Relaxed surfaces of Ti2MoIr (Fm-3m)

Miller indices refer to the conventional cell with roughly a = 6.2 Å. A slab's termination, or an adsorbate's site, needn't be the most stable one. Unless it was free, the lattice is the bulk crystal's, which may come from another functional.

A (311) slab (7 Ir, 7 Mo and 14 Ti atoms), relaxed in r2SCAN with the first 10 atoms held:
28
Lattice="4.3984 0 0 -2.1992 7.2939 0 0 0 27.3596" pbc="T T F"
Ir 2.199 5.968 11.57
Ti 2.199 3.315 12.039
Mo 2.199 0.663 12.508
Ti 0 5.305 12.976
Ir 0 2.652 13.445
Ti 0 0 13.914
Mo 2.199 4.642 14.383
Ti 2.199 1.989 14.852
Ir 0 6.631 15.321
Ti 0 3.979 15.79
Ti 2.199 0.614 7.438
Ir 0 5.409 8.072
Ti 0 2.694 8.388
Mo 0 0.041 8.676
Ti 2.199 4.656 9.199
Ir 2.199 1.99 9.621
Ti 0 6.645 10.214
Mo 0 3.938 10.617
Ti 0 1.332 11.132
Mo 0 1.352 16.317
Ti 2.199 5.966 16.647
Ir 2.199 3.34 17.296
Ti 2.199 0.727 17.638
Mo 0 5.307 18.252
Ti 0 2.493 18.583
Ir 2.199 7.193 18.983
Ti 2.199 4.661 19.481
Mo 0 6.866 20.094

A (110) slab (7 Ir, 7 Mo and 14 Ti atoms), relaxed in r2SCAN:
28
Lattice="4.3984 0 0 0 6.2203 0 0 0 27.8952" pbc="T T F"
Mo 0 0 7.284
Ti 2.199 1.571 7.415
Ti 2.199 4.649 7.415
Ir 0 3.11 7.484
Ir 2.199 0 9.517
Mo 2.199 3.11 9.542
Ti 0 1.546 9.563
Ti 0 4.674 9.563
Mo 0 0 11.731
Ir 0 3.11 11.738
Ti 2.199 1.559 11.765
Ti 2.199 4.661 11.765
Ir 2.199 0 13.948
Ti 0 1.549 13.948
Mo 2.199 3.11 13.948
Ti 0 4.671 13.948
Ti 2.199 1.559 16.13
Ti 2.199 4.661 16.13
Mo 0 0 16.164
Ir 0 3.11 16.157
Ti 0 1.546 18.332
Ti 0 4.674 18.332
Ir 2.199 0 18.379
Mo 2.199 3.11 18.353
Ir 0 3.11 20.411
Ti 2.199 1.571 20.481
Ti 2.199 4.649 20.481
Mo 0 0 20.612

A (531) slab (20 Ir, 20 Mo and 40 Ti atoms), relaxed in r2SCAN:
80
Lattice="7.6183 0 0 2.5394 15.0234 0 0 0 25.2142" pbc="T T F"
Mo 9.626 14.962 7.649
Ti 2.586 0.953 7.732
Ti 3.873 8.523 7.723
Ir 5.11 1.696 8.104
Ir 6.323 9.347 8.119
Ti 7.631 2.559 8.227
Ti 8.861 10.149 8.202
Mo 3.745 10.898 8.325
Mo 2.535 3.373 8.352
Ti 5.065 4.221 8.68
Ti 6.389 11.812 8.669
Ir 8.927 12.692 8.944
Ir 7.608 5.075 9.061
Ti 2.527 5.987 9.23
Ti 3.821 13.546 9.24
Mo 5.08 6.862 9.333
Mo 6.374 14.392 9.351
Ti 7.639 7.689 9.614
Ti 6.373 0.245 9.914
Ir 2.55 8.585 9.917
Ir 1.278 1.081 9.969
Ti 3.79 1.917 10.31
Ti 5.085 9.432 10.269
Mo 7.662 10.312 10.484
Mo 6.353 2.809 10.553
Ti 2.562 11.157 10.739
Ti 1.273 3.652 10.802
Ir 3.812 4.506 10.996
Ir 5.106 12.027 10.974
Ti 6.345 5.375 11.284
Ti 7.62 12.89 11.27
Mo 1.298 6.233 11.542
Mo 2.58 13.732 11.576
Ti 3.816 7.073 11.801
Ti 5.087 14.594 11.843
Ir 6.364 7.918 12.038
Ir 5.055 0.422 12.143
Ti 8.892 8.785 12.307
Ti 7.618 1.301 12.404
Mo 2.533 2.15 12.63
Mo 3.815 9.654 12.585
Ti 6.349 10.503 12.81
Ti 5.074 3.019 12.907
Ir 8.912 11.382 13.071
Ir 7.603 3.886 13.176
Ti 2.533 4.731 13.413
Ti 3.801 12.233 13.372
Mo 6.308 13.096 13.638
Mo 5.05 5.571 13.673
Ti 7.622 6.429 13.93
Ti 8.886 13.937 13.945
Ir 2.537 7.298 14.218
Ir 3.782 14.801 14.24
Ti 5.075 8.152 14.412
Ti 3.786 0.647 14.475
Mo 6.305 1.493 14.731
Mo 7.614 8.995 14.661
Ti 1.263 2.373 14.945
Ti 2.559 9.887 14.904
Ir 5.071 10.723 15.245
Ir 3.799 3.219 15.297
Ti 7.594 11.559 15.301
Ti 6.327 4.115 15.6
Mo 1.269 4.942 15.881
Mo 2.514 12.435 15.863
Ti 3.822 5.817 15.984
Ti 5.067 13.282 15.975
Ir 6.359 6.729 16.153
Ir 7.579 14.136 16.27
Ti 1.284 7.583 16.534
Ti 10.117 15.016 16.545
Mo 2.604 0.906 16.89
Mo 3.813 8.431 16.862
Ti 5.106 1.656 17.013
Ti 6.336 9.245 16.987
Ir 7.644 2.457 17.095
Ir 8.857 10.108 17.11
Ti 2.475 3.281 17.491
Ti 3.762 10.851 17.482
Mo 6.881 11.866 17.565

A (531) slab (10 Ir, 10 Mo and 20 Ti atoms), relaxed in r2SCAN with the first 16 atoms held:
40
Lattice="7.6183 0 0 -1.2697 7.5117 0 0 0 24.9514" pbc="T T F"
Ir 1.27 6.653 10.504
Ti 1.27 1.502 10.767
Mo 0 3.863 11.03
Ti 6.349 6.224 11.293
Ir 6.349 1.073 11.556
Ti 5.079 3.434 11.819
Mo 3.809 5.795 12.081
Ti 3.809 0.644 12.344
Ir 2.539 3.005 12.607
Ti 1.27 5.366 12.87
Mo 1.27 0.215 13.133
Ti 0 2.575 13.396
Ir 6.349 4.936 13.659
Ti 5.079 7.297 13.921
Mo 5.079 2.146 14.184
Ti 3.809 4.507 14.447
Ir 5.05 0.737 7.639
Ti 3.823 3.163 7.812
Mo 2.579 5.641 7.962
Ti 2.522 0.375 8.216
Ir 1.342 2.758 8.539
Ti -0.004 5.091 8.7
Mo 6.3 7.492 8.79
Ti 6.392 2.341 9.181
Ir 5.087 4.693 9.455
Ti 3.838 7.045 9.776
Mo 3.824 1.926 9.992
Ti 2.527 4.324 10.267
Ir 2.558 6.873 14.707
Ti 2.561 1.692 14.926
Mo 1.239 4.101 15.316
Ti -0.045 6.48 15.475
Ir 0.002 1.298 15.759
Ti 6.292 3.676 15.993
Mo 5.051 6.054 16.346
Ti 5.133 0.937 16.508
Ir 3.787 3.231 16.672
Ti 2.627 5.651 16.954
Mo 2.552 0.506 17.215
Ti 1.361 2.676 17.398

A (211) slab (8 Ir, 8 Mo and 16 Ti atoms), relaxed in r2SCAN:
32
Lattice="4.3984 0 0 0 10.7739 0 0 0 23.588" pbc="T T F"
Ti 2.199 1.043 7.426
Mo 2.199 3.623 7.456
Ti 2.199 6.288 7.538
Ir 2.199 9.016 7.608
Mo 0 0.047 8.535
Ir 0 5.372 8.616
Ti 0 8.09 8.601
Ti 0 2.695 8.675
Ir 2.199 1.79 9.883
Ti 2.199 4.439 9.912
Mo 2.199 7.136 9.876
Ti 2.199 9.901 9.899
Ti 0 0.896 11.135
Ti 0 6.27 11.146
Ir 0 8.973 11.117
Mo 0 3.579 11.168
Mo 2.199 0.012 12.42
Ti 2.199 8.095 12.442
Ti 2.199 2.696 12.453
Ir 2.199 5.392 12.471
Ir 0 1.801 13.705
Ti 0 4.464 13.689
Mo 0 7.229 13.712
Ti 0 9.926 13.676
Ti 2.199 0.896 14.913
Ti 2.199 6.275 14.987
Ir 2.199 8.994 14.972
Mo 2.199 3.544 15.053
Ir 0 5.349 15.98
Ti 0 8.077 16.05
Mo 0 10.742 16.132
Ti 0 2.548 16.162

A (311) slab (14 Ir, 14 Mo and 28 Ti atoms), relaxed in r2SCAN:
56
Lattice="4.3984 0 0 0 14.5879 0 0 0 27.8284" pbc="T T F"
Mo 0 0.601 7.598
Ti 2.199 4.413 7.892
Ti 0 12.034 7.879
Ir 2.199 1.924 8.418
Ir 0 9.366 8.493
Ti 0 6.611 8.832
Ti 2.199 13.937 8.821
Mo 0 3.936 9.114
Mo 2.199 11.288 9.112
Ti 2.199 8.599 9.619
Ti 0 1.32 9.877
Ir 2.199 5.919 10.077
Ir 0 13.249 10.12
Ti 0 10.607 10.61
Ti 2.199 3.322 10.69
Mo 0 7.887 11.045
Mo 2.199 0.627 11.139
Ti 0 5.295 11.599
Ti 2.199 12.581 11.57
Ir 2.199 9.921 11.967
Ir 0 2.679 12.089
Ti 2.199 7.27 12.491
Ti 0 14.576 12.556
Mo 2.199 4.651 13.001
Mo 0 11.922 12.952
Ti 0 9.263 13.406
Ti 2.199 1.996 13.484
Ir 0 6.631 13.914
Ir 2.199 13.925 13.914
Ti 2.199 11.266 14.344
Ti 0 3.998 14.423
Mo 2.199 8.611 14.827
Mo 0 1.339 14.877
Ti 2.199 5.992 15.337
Ti 0 13.274 15.272
Ir 0 10.583 15.739
Ir 2.199 3.341 15.862
Ti 0 7.967 16.229
Ti 2.199 0.681 16.258
Mo 2.199 12.635 16.689
Mo 0 5.374 16.784
Ti 2.199 9.94 17.139
Ti 0 2.654 17.218
Ir 0 0.013 17.708
Ir 2.199 7.342 17.751
Ti 0 11.942 17.952
Ti 2.199 4.663 18.209
Mo 2.199 1.974 18.717
Mo 0 9.326 18.715
Ti 0 6.651 18.996
Ti 2.199 13.912 19.007
Ir 0 3.896 19.336
Ir 2.199 11.338 19.41
Ti 0 1.228 19.949
Ti 2.199 8.849 19.936
Mo 0 12.661 20.23
